Relaxed structures from a DFT study of these cases:
- bis(ethylbenzene)molybdenum adsorbed on a full inhibitor layer of ethanol (bound by EtOH + OH* → C2H5O* + H2O; 5.4 per nm²) on amorphous Al2O3 with 7.2 OH per nm²
- the reaction [C2H5O]* + Mo(PhEt)2 → [C2H5O]Mo(PhEt)* + PhEt (Mo(PhEt)2 = bis(ethylbenzene)molybdenum) at a full inhibitor layer of ethanol (bound by EtOH + OH* → C2H5O* + H2O; 5.4 per nm²) on amorphous Al2O3 with 7.2 OH per nm²
- the reaction O-H* + Mo(PhEt)2 → O-Mo(PhEt)(PhEt·H)* (Mo(PhEt)2 = bis(ethylbenzene)molybdenum) at a full inhibitor layer of ethanol (bound by EtOH + OH* → C2H5O* + H2O; 5.4 per nm²) on amorphous Al2O3 with 7.2 OH per nm²
- bis(ethylbenzene)molybdenum adsorbed on a full inhibitor layer of ethanol (bound by EtOH + OH* → C2H5O* + H2O; 5.4 per nm²), less one molecule per cell, on amorphous Al2O3 with 7.2 OH per nm²
- the reaction O-H* + Mo(PhEt)2 → O-Mo(PhEt)(PhEt·H)* (Mo(PhEt)2 = bis(ethylbenzene)molybdenum) at a full inhibitor layer of ethanol (bound by EtOH + OH* → C2H5O* + H2O; 5.4 per nm²), less one molecule per cell, on amorphous Al2O3 with 7.2 OH per nm²
- the reaction [C2H5O]* + Mo(PhEt)2 → [C2H5O]Mo(PhEt)* + PhEt (Mo(PhEt)2 = bis(ethylbenzene)molybdenum) at a full inhibitor layer of ethanol (bound by EtOH + OH* → C2H5O* + H2O; 5.4 per nm²), less one molecule per cell, on amorphous Al2O3 with 7.2 OH per nm²

They can include metastable forms and reference structures, such as a clean host or a free molecule. Learned potentials proposed many of the starting structures, and made any amorphous part.

A slab (Al36C12H38O61), relaxed in r2SCAN+rVV10 with the first 52 atoms held:
147
Lattice="10.3634 0 0 -0.0736 10.699 0 0 0 27.5" pbc="T T F"
H 0.559 4.656 6
H 9.607 0.713 6.199
H 5.632 10.403 6.731
O 0.467 5.129 6.829
O 9.748 10.666 6.761
H 9.216 6.821 7.071
O 5.081 10.394 7.52
H 5.85 3.325 7.611
H 1.074 0.032 7.696
O 8.667 6.339 7.703
O 9.895 2.857 7.856
O 7.309 9.059 7.923
O 7.394 1.112 8.008
O 5.21 2.731 8.013
O 2.407 3.369 8.13
Al 9.449 4.684 8.081
Al 1.776 5.05 8.104
O 2.843 6.349 8.106
Al 8.641 10.293 8.097
O 1.708 0.529 8.281
Al 1.059 2.227 8.485
Al 5.694 1.061 8.626
O 7.882 4.029 8.639
O 9.609 8.793 8.656
Al 8.473 2.212 8.85
Al 5.698 9.097 8.78
Al 8.071 7.672 8.858
O 3.776 9.044 9.201
Al 3.864 3.176 9.336
O 0.419 4.942 9.326
O 9.387 0.712 9.424
Al 3.141 7.388 9.432
O 4.031 1.361 9.509
O 6.329 7.542 9.528
Al 2.936 10.63 9.5
O 5.972 10.427 9.972
Al 6.879 4.149 10.114
O 0.801 2.328 10.245
O 5.134 4.168 10.174
Al 10.305 8.272 10.16
O 1.593 7.613 10.329
O 9.011 7.104 10.36
O 7.605 2.534 10.503
O 2.728 4.054 10.619
Al 0.226 0.58 10.739
O 4.096 6.629 10.674
Al 0.954 4.024 10.781
O 1.936 10.629 10.955
O 7.274 5.504 11.122
Al 5.875 6.843 11.183
O 9.971 9.604 11.252
Al 4.009 4.947 11.604
Al 5.875 10.112 11.637
Al 8.895 5.924 11.702
O 10.088 4.574 11.966
Al 7.997 1.817 12.098
Al 2.002 7.275 12.083
O 9.71 1.299 12.199
O 6.368 8.455 12.207
O 4.378 10.556 12.483
O 6.86 0.545 12.6
O 2.486 5.639 12.59
O 5.235 5.962 12.611
O 0.304 7.446 12.687
Al 2.546 10.42 12.695
O 4.488 3.581 12.754
Al 10.109 9.156 12.906
O 2.745 8.545 13.06
O 7.578 3.123 13.166
O 2.278 1.481 13.298
O 8.651 5.944 13.511
O 0.891 10.265 13.536
Al 0.341 1.246 13.729
Al 3.507 2.559 13.763
Al 5.991 3.358 13.781
Al 9.743 4.376 13.859
Al 7.091 8.537 13.894
Al 5.387 0.252 14.007
O 8.835 8.617 13.954
O 0.14 2.885 14.349
Al 2.286 5.41 14.325
Al 5.133 6.173 14.308
O 5.05 1.92 14.471
Al 9.973 7.077 14.455
O 0.595 5.542 14.6
O 6.499 7.153 14.777
O 6.607 9.997 14.831
O 2.914 3.828 14.914
O 6.016 4.735 14.912
O 3.507 6.614 14.864
Al 2.834 8.371 14.929
O 3.846 10.056 14.862
O 9.385 0.825 14.967
Al 7.635 5.637 15.054
O 0.992 8.091 15.197
O 8.633 4.189 15.372
Al 9.206 2.524 15.724
Al 8.047 0.028 15.769
H 3.739 10.245 15.807
O 8.839 6.77 15.884
H 0.823 8.431 16.087
O 7.527 1.707 16.253
C 2.666 3.39 16.294
H 3.202 2.442 16.415
H 1.599 3.192 16.397
H 5.073 8.446 16.748
O 2.991 8.562 16.698
H 5.567 1.903 16.829
H 6.577 3.319 17.066
H 4.248 4.594 17.131
O 8.342 9.692 17.089
H 0.508 10.599 17.105
C 6.557 2.23 17.162
O 10.089 2.429 17.226
H 2.651 5.365 17.184
C 3.181 4.412 17.275
C 9.145 6.627 17.266
H 9.801 5.764 17.398
C 4.189 8.351 17.402
H 9.665 7.525 17.598
H 7.315 5.571 17.733
H 4.215 7.324 17.802
H 0.65 8.971 17.828
H 7.228 7.348 17.894
H 0.485 4.179 18.01
C 7.86 6.472 18.049
C 0.257 9.98 17.969
C 9.123 10.01 18.223
H 4.348 10.366 18.169
C 10.207 3.324 18.287
H 3.021 4.042 18.29
C 4.324 9.338 18.547
H 8.945 0.31 18.594
C 6.786 1.813 18.597
H 9.232 3.764 18.56
H 6.74 0.728 18.702
H 0.791 10.391 18.83
H 7.756 2.157 18.959
H 8.866 9.298 19.022
H 8.064 6.358 19.116
H 5.246 9.165 19.107
H 1.415 2.207 19.246
H 6.008 2.25 19.229
H 3.474 9.253 19.227
C 0.449 2.648 19.504
H 10.167 1.845 19.865
H 0.598 3.365 20.316

A slab (Al36C28H58MoO61), relaxed in r2SCAN+rVV10 with the first 52 atoms held:
184
Lattice="10.3634 0 0 -0.0736 10.699 0 0 0 35" pbc="T T F"
H 0.559 4.656 6
H 9.607 0.713 6.199
H 5.632 10.403 6.731
O 0.467 5.129 6.829
O 9.748 10.666 6.761
H 9.216 6.821 7.071
O 5.081 10.394 7.52
H 5.85 3.325 7.611
H 1.074 0.032 7.696
O 8.667 6.339 7.703
O 9.895 2.857 7.856
O 7.309 9.059 7.923
O 7.394 1.112 8.008
O 5.21 2.731 8.013
O 2.407 3.369 8.13
Al 9.449 4.684 8.081
Al 1.776 5.05 8.104
O 2.843 6.349 8.106
Al 8.641 10.293 8.097
O 1.708 0.529 8.281
Al 1.059 2.227 8.485
Al 5.694 1.061 8.626
O 7.882 4.029 8.639
O 9.609 8.793 8.656
Al 8.473 2.212 8.85
Al 5.698 9.097 8.78
Al 8.071 7.672 8.858
O 3.776 9.044 9.201
Al 3.864 3.176 9.336
O 0.419 4.942 9.326
O 9.387 0.712 9.424
Al 3.141 7.388 9.432
O 4.031 1.361 9.509
O 6.329 7.542 9.528
Al 2.936 10.63 9.5
O 5.972 10.427 9.972
Al 6.879 4.149 10.114
O 0.801 2.328 10.245
O 5.134 4.168 10.174
Al 10.305 8.272 10.16
O 1.593 7.613 10.329
O 9.011 7.104 10.36
O 7.605 2.534 10.503
O 2.728 4.054 10.619
Al 0.226 0.58 10.739
O 4.096 6.629 10.674
Al 0.954 4.024 10.781
O 1.936 10.629 10.955
O 7.274 5.504 11.122
Al 5.875 6.843 11.183
O 9.971 9.604 11.252
Al 4.009 4.947 11.604
Al 5.867 10.115 11.639
Al 8.889 5.918 11.699
O 10.08 4.561 11.953
Al 7.989 1.812 12.099
Al 2.022 7.295 12.08
O 9.694 1.259 12.232
O 6.386 8.472 12.215
O 4.371 10.568 12.49
O 6.855 0.541 12.603
O 2.483 5.652 12.553
O 5.241 5.96 12.595
O 0.355 7.478 12.74
Al 2.532 10.43 12.712
O 4.476 3.585 12.757
Al 10.103 9.155 12.906
O 2.772 8.562 13.057
O 7.568 3.124 13.153
O 2.254 1.465 13.315
O 8.67 5.966 13.485
O 0.878 10.236 13.597
Al 0.271 1.199 13.802
Al 3.498 2.542 13.751
Al 5.987 3.374 13.77
Al 9.72 4.375 13.838
Al 7.14 8.59 13.898
Al 5.379 0.26 14.009
O 8.881 8.627 14.009
Al 2.291 5.406 14.278
Al 5.167 6.193 14.284
O 0.056 2.852 14.363
O 5.051 1.926 14.465
Al 10.107 7.116 14.54
O 0.599 5.498 14.572
O 6.544 7.178 14.733
O 3.534 6.579 14.821
O 2.836 3.797 14.854
O 6.037 4.766 14.879
Al 2.843 8.353 14.908
O 6.609 10.036 14.855
O 3.809 10.069 14.882
Al 7.661 5.687 15
O 9.342 0.814 15.134
O 8.62 4.238 15.337
O 1.177 7.881 15.448
Al 9.183 2.591 15.788
H 3.741 10.293 15.824
Al 7.905 0.155 15.933
H 1.67 2.465 15.945
O 8.889 6.792 15.906
C 2.258 3.357 16.132
H 5.29 8.521 16.177
O 7.491 1.884 16.322
H 5.78 2.99 16.428
H 1.552 4.121 16.446
H 1.721 10.627 16.604
O 3.319 8.406 16.702
H 3.839 2.152 16.919
H 4.84 7.022 16.971
C 4.685 8.109 16.986
C 6.592 2.705 17.084
C 3.338 3.096 17.128
H 4.08 3.892 17.127
H 9.822 5.408 17.103
C 9.296 6.357 17.186
O 10.016 2.726 17.325
H 7.137 3.618 17.332
H 3.247 5.757 17.277
H 9.991 9.288 17.365
O 7.824 9.991 17.43
Mo 1.59 7.491 17.532
C 1.335 10.63 17.642
H 0.72 0.786 17.652
H 7.377 5.522 17.683
H 9.937 7.142 17.655
C 0.581 9.34 17.891
H 5.529 1.146 18.145
H 2.899 3.047 18.125
H 1.048 4.896 18.114
C 8.086 6.255 18.085
H 7.591 7.224 18.137
C 6.024 2.099 18.343
C 2.967 5.972 18.318
H 6.255 8.514 18.32
C 5.187 8.693 18.265
H 5.047 9.77 18.258
H 8.344 0.981 18.523
C 2.505 0.135 18.628
C 9.609 3.085 18.617
H 2.996 1.095 18.698
H 5.277 2.788 18.744
H 9.673 4.174 18.75
C 1.623 5.584 18.727
C 8.217 10.601 18.654
H 8.554 2.84 18.796
H 5.055 5.999 18.923
H 9.231 10.287 18.898
H 6.768 1.948 19.117
H 8.356 5.933 19.089
H 4.693 8.278 19.14
C 0.694 8.57 19.118
C 4.033 5.912 19.276
C 2.084 8.56 19.482
C 2.778 9.844 19.455
H 0.016 1.338 19.648
H 1.138 2.696 19.591
H 9.005 8.234 19.601
C 0.086 2.424 19.694
H 6.303 10.596 19.727
C 7.338 10.292 19.856
C 1.423 5.409 20.141
C 9.979 8.169 20.086
H 7.341 9.232 20.112
H 3.581 9.995 20.17
H 2.39 7.885 20.276
H 10.114 7.13 20.39
H 6.529 4.999 20.482
H 0.446 5.092 20.487
C 3.787 5.748 20.608
H 6.453 6.761 20.582
H 7.817 0.136 20.714
H 10.116 2.748 20.684
C 2.435 5.531 21.038
C 6.292 5.837 21.143
H 9.98 10.103 21.096
C 10.013 9.041 21.344
C 4.866 5.744 21.658
H 0.576 8.864 21.893
H 7.003 5.821 21.971
H 9.173 8.817 22.006
H 2.245 5.376 22.096
H 4.751 4.837 22.264
H 4.673 6.573 22.35

A slab (Al36C12H38O61), relaxed in r2SCAN+rVV10 with the first 52 atoms held:
147
Lattice="10.3634 0 0 -0.0736 10.699 0 0 0 27.5" pbc="T T F"
H 0.559 4.656 6
H 9.607 0.713 6.199
H 5.632 10.403 6.731
O 0.467 5.129 6.829
O 9.748 10.666 6.761
H 9.216 6.821 7.071
O 5.081 10.394 7.52
H 5.85 3.325 7.611
H 1.074 0.032 7.696
O 8.667 6.339 7.703
O 9.895 2.857 7.856
O 7.309 9.059 7.923
O 7.394 1.112 8.008
O 5.21 2.731 8.013
O 2.407 3.369 8.13
Al 9.449 4.684 8.081
Al 1.776 5.05 8.104
O 2.843 6.349 8.106
Al 8.641 10.293 8.097
O 1.708 0.529 8.281
Al 1.059 2.227 8.485
Al 5.694 1.061 8.626
O 7.882 4.029 8.639
O 9.609 8.793 8.656
Al 8.473 2.212 8.85
Al 5.698 9.097 8.78
Al 8.071 7.672 8.858
O 3.776 9.044 9.201
Al 3.864 3.176 9.336
O 0.419 4.942 9.326
O 9.387 0.712 9.424
Al 3.141 7.388 9.432
O 4.031 1.361 9.509
O 6.329 7.542 9.528
Al 2.936 10.63 9.5
O 5.972 10.427 9.972
Al 6.879 4.149 10.114
O 0.801 2.328 10.245
O 5.134 4.168 10.174
Al 10.305 8.272 10.16
O 1.593 7.613 10.329
O 9.011 7.104 10.36
O 7.605 2.534 10.503
O 2.728 4.054 10.619
Al 0.226 0.58 10.739
O 4.096 6.629 10.674
Al 0.954 4.024 10.781
O 1.936 10.629 10.955
O 7.274 5.504 11.122
Al 5.875 6.843 11.183
O 9.971 9.604 11.252
Al 4.009 4.947 11.604
Al 5.862 10.113 11.638
Al 8.898 5.921 11.698
O 10.079 4.559 11.958
Al 8.001 1.816 12.097
Al 2.012 7.284 12.083
O 9.714 1.289 12.214
O 6.362 8.46 12.212
O 4.372 10.569 12.506
O 6.851 0.552 12.591
O 2.491 5.647 12.585
O 5.237 5.963 12.614
O 0.303 7.434 12.661
Al 2.54 10.419 12.676
O 4.488 3.577 12.766
Al 10.111 9.143 12.899
O 2.749 8.562 13.06
O 7.586 3.118 13.174
O 2.294 1.455 13.348
O 8.644 5.93 13.505
O 0.895 10.248 13.529
Al 0.348 1.223 13.753
Al 3.514 2.558 13.792
Al 5.998 3.352 13.796
Al 9.728 4.351 13.849
Al 7.1 8.534 13.899
O 8.842 8.592 13.936
Al 5.433 0.248 14.008
Al 2.283 5.423 14.32
Al 5.14 6.176 14.314
O 0.133 2.866 14.354
Al 9.97 7.049 14.417
O 5.057 1.909 14.485
O 0.586 5.509 14.574
O 6.508 7.153 14.787
O 6.678 10.014 14.822
O 2.912 3.846 14.919
O 6.023 4.734 14.92
O 3.512 6.62 14.863
Al 2.862 8.367 14.939
O 4.057 9.876 14.93
O 9.432 0.797 15.025
Al 7.643 5.633 15.066
O 1.002 8.022 15.145
O 8.639 4.186 15.375
Al 9.228 2.526 15.741
Al 8.065 0.036 15.809
O 8.861 6.774 15.87
H 4.247 9.915 15.877
H 0.987 8.081 16.111
H 2.274 0.371 16.197
O 7.54 1.73 16.24
C 2.633 3.473 16.315
H 1.555 3.357 16.422
H 3.09 2.493 16.467
O 2.888 8.442 16.732
H 4.908 1.354 16.818
H 0.812 10.218 16.852
H 4.301 4.582 17.114
C 1.8 10.609 17.106
H 6.497 3.216 17.182
H 2.772 5.472 17.166
C 9.246 6.722 17.236
O 8.193 9.752 17.204
O 10.049 2.481 17.282
C 3.225 4.481 17.268
C 6.809 2.184 17.379
H 9.972 5.913 17.378
H 9.72 7.674 17.493
C 2.723 9.514 17.622
C 5.607 1.307 17.653
H 5.917 0.27 17.804
H 1.723 0.7 17.844
H 7.524 5.577 17.85
H 7.323 7.35 17.927
H 3.702 9.956 17.882
C 8.017 6.526 18.094
H 7.479 2.193 18.247
H 0.504 4.12 18.225
H 9.413 0.396 18.296
C 10.037 3.401 18.333
H 9.115 4.001 18.331
H 3.049 4.141 18.291
C 8.891 10.098 18.383
H 9.73 9.399 18.53
H 5.086 1.637 18.555
H 2.324 9.127 18.57
H 8.279 6.487 19.154
H 7.29 0.097 19.575
C 7.996 10.034 19.608
H 0.722 2.111 19.714
C 10.173 2.711 19.681
H 7.512 9.058 19.684
H 9.327 2.046 19.868
H 10.212 3.445 20.49
H 8.585 10.195 20.515

A slab (Al36C20H48MoO61), relaxed in r2SCAN+rVV10 with the first 52 atoms held:
166
Lattice="10.3634 0 0 -0.0736 10.699 0 0 0 35" pbc="T T F"
H 0.559 4.656 6
H 9.607 0.713 6.199
H 5.632 10.403 6.731
O 0.467 5.129 6.829
O 9.748 10.666 6.761
H 9.216 6.821 7.071
O 5.081 10.394 7.52
H 5.85 3.325 7.611
H 1.074 0.032 7.696
O 8.667 6.339 7.703
O 9.895 2.857 7.856
O 7.309 9.059 7.923
O 7.394 1.112 8.008
O 5.21 2.731 8.013
O 2.407 3.369 8.13
Al 9.449 4.684 8.081
Al 1.776 5.05 8.104
O 2.843 6.349 8.106
Al 8.641 10.293 8.097
O 1.708 0.529 8.281
Al 1.059 2.227 8.485
Al 5.694 1.061 8.626
O 7.882 4.029 8.639
O 9.609 8.793 8.656
Al 8.473 2.212 8.85
Al 5.698 9.097 8.78
Al 8.071 7.672 8.858
O 3.776 9.044 9.201
Al 3.864 3.176 9.336
O 0.419 4.942 9.326
O 9.387 0.712 9.424
Al 3.141 7.388 9.432
O 4.031 1.361 9.509
O 6.329 7.542 9.528
Al 2.936 10.63 9.5
O 5.972 10.427 9.972
Al 6.879 4.149 10.114
O 0.801 2.328 10.245
O 5.134 4.168 10.174
Al 10.305 8.272 10.16
O 1.593 7.613 10.329
O 9.011 7.104 10.36
O 7.605 2.534 10.503
O 2.728 4.054 10.619
Al 0.226 0.58 10.739
O 4.096 6.629 10.674
Al 0.954 4.024 10.781
O 1.936 10.629 10.955
O 7.274 5.504 11.122
Al 5.875 6.843 11.183
O 9.971 9.604 11.252
Al 4.009 4.947 11.604
Al 5.866 10.108 11.637
Al 8.9 5.929 11.707
O 10.074 4.555 11.949
Al 8.015 1.804 12.086
Al 2.001 7.262 12.074
O 9.726 1.293 12.208
O 6.375 8.464 12.209
O 4.375 10.556 12.519
O 6.86 0.545 12.586
O 2.513 5.648 12.608
O 5.207 6 12.646
O 0.287 7.412 12.627
O 4.535 3.554 12.717
Al 2.54 10.425 12.654
Al 10.13 9.127 12.902
O 2.731 8.554 13.044
O 7.635 3.114 13.158
O 2.318 1.45 13.328
O 8.639 5.919 13.515
O 0.903 10.258 13.517
Al 0.355 1.234 13.746
Al 3.56 2.54 13.741
Al 6.035 3.347 13.755
Al 9.705 4.329 13.83
Al 7.118 8.53 13.893
O 8.859 8.574 13.944
Al 5.457 0.224 14.011
Al 2.282 5.393 14.335
O 0.163 2.873 14.36
Al 5.168 6.177 14.372
Al 9.939 7.025 14.409
O 5.091 1.892 14.46
O 0.581 5.512 14.529
O 6.574 7.14 14.777
O 6.711 10.014 14.826
O 2.952 3.819 14.865
O 6.054 4.712 14.869
Al 2.818 8.377 14.89
O 4.155 9.725 14.943
O 9.448 0.812 15.015
O 3.499 6.627 14.951
Al 7.659 5.627 15.127
O 0.962 8.068 15.077
O 8.641 4.16 15.362
Al 8.091 0.049 15.808
Al 9.266 2.533 15.773
H 4.518 9.596 15.837
H 2.499 0.421 15.96
O 8.945 6.705 15.975
H 0.786 8.344 15.984
H 1.802 2.646 16.133
C 2.635 3.337 16.221
O 7.595 1.73 16.29
H 0.871 10.434 16.45
H 3.531 2.823 16.579
H 6.118 3.106 16.684
H 1.471 5.077 16.656
O 2.767 8.468 16.74
C 1.925 0.05 16.812
H 4.975 0.946 16.815
H 9.913 5.197 16.999
H 0.339 6.77 17.048
C 2.272 4.49 17.099
C 9.732 6.267 17.111
O 8.331 9.73 17.145
C 6.625 2.28 17.19
H 6.712 5.441 17.161
O 10.184 2.549 17.259
H 3.195 5.076 17.33
H 6.875 7.991 17.293
H 1.747 0.887 17.487
Mo 4.084 6.93 17.514
C 2.591 9.649 17.534
C 5.629 1.235 17.639
C 6.062 6.028 17.812
C 6.175 7.443 17.909
H 3.575 9.997 17.868
H 6.14 0.347 18.015
H 9.775 0.296 18.044
H 7.147 2.702 18.054
H 1.895 4.134 18.054
C 9.185 10.047 18.225
H 9.969 9.276 18.299
H 4.999 1.627 18.441
H 2.044 9.353 18.433
H 5.055 4.232 18.523
C 9.136 6.562 18.466
H 8.777 7.584 18.527
C 9.818 2.775 18.594
C 5.149 5.308 18.626
H 8.31 5.901 18.718
H 8.888 2.245 18.845
H 9.621 3.844 18.767
C 5.364 8.131 18.851
H 5.432 9.212 18.927
H 9.923 6.421 19.212
H 1.475 2.8 19.418
H 7.783 0.234 19.533
H 0.679 1.228 19.499
C 4.295 6.022 19.505
C 8.433 10.114 19.541
C 0.515 2.304 19.579
C 4.391 7.44 19.629
H 7.889 9.187 19.73
H 3.525 5.494 20.062
H 3.396 9.207 20.303
H 9.125 10.287 20.369
H 0.195 2.52 20.601
H 2.534 7.712 20.648
C 3.531 8.168 20.622
C 4.142 8.148 22.025
H 5.123 8.628 22.022
H 4.278 7.122 22.37
H 3.508 8.67 22.744

A slab (Al36C26H54MoO61), relaxed in r2SCAN+rVV10 with the first 52 atoms held:
178
Lattice="10.3634 0 0 -0.0736 10.699 0 0 0 32.5" pbc="T T F"
H 0.559 4.656 6
H 9.607 0.713 6.199
H 5.632 10.403 6.731
O 0.467 5.129 6.829
O 9.748 10.666 6.761
H 9.216 6.821 7.071
O 5.081 10.394 7.52
H 5.85 3.325 7.611
H 1.074 0.032 7.696
O 8.667 6.339 7.703
O 9.895 2.857 7.856
O 7.309 9.059 7.923
O 7.394 1.112 8.008
O 5.21 2.731 8.013
O 2.407 3.369 8.13
Al 9.449 4.684 8.081
Al 1.776 5.05 8.104
O 2.843 6.349 8.106
Al 8.641 10.293 8.097
O 1.708 0.529 8.281
Al 1.059 2.227 8.485
Al 5.694 1.061 8.626
O 7.882 4.029 8.639
O 9.609 8.793 8.656
Al 8.473 2.212 8.85
Al 5.698 9.097 8.78
Al 8.071 7.672 8.858
O 3.776 9.044 9.201
Al 3.864 3.176 9.336
O 0.419 4.942 9.326
O 9.387 0.712 9.424
Al 3.141 7.388 9.432
O 4.031 1.361 9.509
O 6.329 7.542 9.528
Al 2.936 10.63 9.5
O 5.972 10.427 9.972
Al 6.879 4.149 10.114
O 0.801 2.328 10.245
O 5.134 4.168 10.174
Al 10.305 8.272 10.16
O 1.593 7.613 10.329
O 9.011 7.104 10.36
O 7.605 2.534 10.503
O 2.728 4.054 10.619
Al 0.226 0.58 10.739
O 4.096 6.629 10.674
Al 0.954 4.024 10.781
O 1.936 10.629 10.955
O 7.274 5.504 11.122
Al 5.875 6.843 11.183
O 9.971 9.604 11.252
Al 4.009 4.947 11.604
Al 5.872 10.123 11.638
Al 8.898 5.927 11.709
O 10.082 4.566 11.963
Al 8.004 1.82 12.097
Al 1.998 7.275 12.081
O 9.717 1.299 12.199
O 6.358 8.456 12.195
O 4.374 10.562 12.491
O 6.86 0.557 12.589
O 2.489 5.643 12.586
O 5.228 5.976 12.625
O 4.517 3.577 12.745
O 0.289 7.426 12.67
Al 2.544 10.412 12.684
Al 10.114 9.139 12.903
O 2.74 8.543 13.062
O 7.603 3.119 13.186
O 2.287 1.471 13.298
O 8.637 5.923 13.524
O 0.895 10.255 13.527
Al 0.359 1.24 13.722
Al 3.525 2.552 13.741
Al 6.009 3.36 13.798
Al 9.713 4.355 13.855
Al 7.077 8.524 13.87
O 8.824 8.605 13.938
Al 5.377 0.246 14.022
O 0.128 2.873 14.348
Al 2.271 5.415 14.315
Al 5.131 6.178 14.327
O 5.057 1.922 14.483
Al 9.951 7.05 14.456
O 0.578 5.529 14.591
O 6.5 7.161 14.798
O 6.615 9.99 14.794
O 2.891 3.822 14.856
O 6.023 4.739 14.93
O 3.489 6.619 14.893
Al 2.829 8.386 14.94
O 3.897 10.006 14.889
O 9.425 0.794 14.97
Al 7.649 5.644 15.118
O 0.969 8.083 15.167
O 8.636 4.179 15.397
Al 9.224 2.502 15.731
Al 8.004 10.669 15.708
O 8.857 6.785 15.944
H 3.884 10.102 15.86
H 0.72 8.546 15.976
H 2.77 2.276 16.231
C 2.557 3.351 16.202
O 7.571 1.623 16.281
H 1.485 3.463 16.336
H 8.512 7.626 16.314
O 3.001 8.717 16.691
O 8.366 9.416 16.851
H 4.945 1.121 16.958
H 4.44 3.962 17.054
O 10.082 2.407 17.249
H 6.448 3.063 17.206
C 3.37 4.098 17.22
H 3.153 5.169 17.198
H 5.882 5.967 17.319
C 6.829 2.058 17.42
H -0.014 9.765 17.362
C 5.697 1.11 17.749
H 1.446 7.74 17.668
C 2.467 8.117 17.84
C 9.397 9.443 17.821
H 6.067 0.088 17.878
H 0.342 4.281 17.877
H 4.983 8.171 18.043
H 3.066 7.242 18.137
H 3.117 3.729 18.212
C 6.319 6.472 18.176
H 9.533 8.421 18.196
H 7.516 2.137 18.271
C 10.25 3.352 18.263
H 7.812 4.939 18.527
H 9.171 0.714 18.613
C 5.783 7.706 18.606
H 5.21 1.408 18.682
H 9.278 3.658 18.681
H 1.875 10.003 18.708
C 7.401 5.88 18.873
H 1.655 2.354 18.996
C 2.454 9.117 18.983
C 9.086 10.382 18.968
H 0.236 6.278 19.247
H 3.472 9.436 19.217
C 0.736 2.791 19.394
H 8.112 10.142 19.394
H 4.504 3.458 19.751
H 2.827 5.329 19.769
C 6.297 8.321 19.769
H 9.842 10.287 19.754
H 0.205 2 19.925
H 2.018 8.682 19.885
C 7.941 6.498 20.03
H 1.004 3.57 20.112
H 5.872 9.254 20.123
C 0.069 6.477 20.309
H 6.874 2.838 20.411
Mo 5.713 6.192 20.364
H 0.078 7.561 20.449
C 4.563 4.239 20.501
C 3.617 5.296 20.51
C 7.37 7.721 20.476
H 9.096 4.809 20.626
C 9.098 5.893 20.77
H 0.899 6.052 20.876
C 6.582 3.04 21.446
H 7.762 8.194 21.371
H 5.098 1.456 21.535
C 5.608 4.186 21.461
C 3.717 6.323 21.478
H 3.011 7.145 21.473
H 8.97 6.073 21.841
H 6.719 0.95 22.028
H 7.491 3.333 21.977
C 5.999 1.77 22.068
C 5.696 5.222 22.423
C 4.766 6.294 22.428
H 5.725 1.934 23.112
H 6.507 5.209 23.143
H 4.864 7.092 23.155
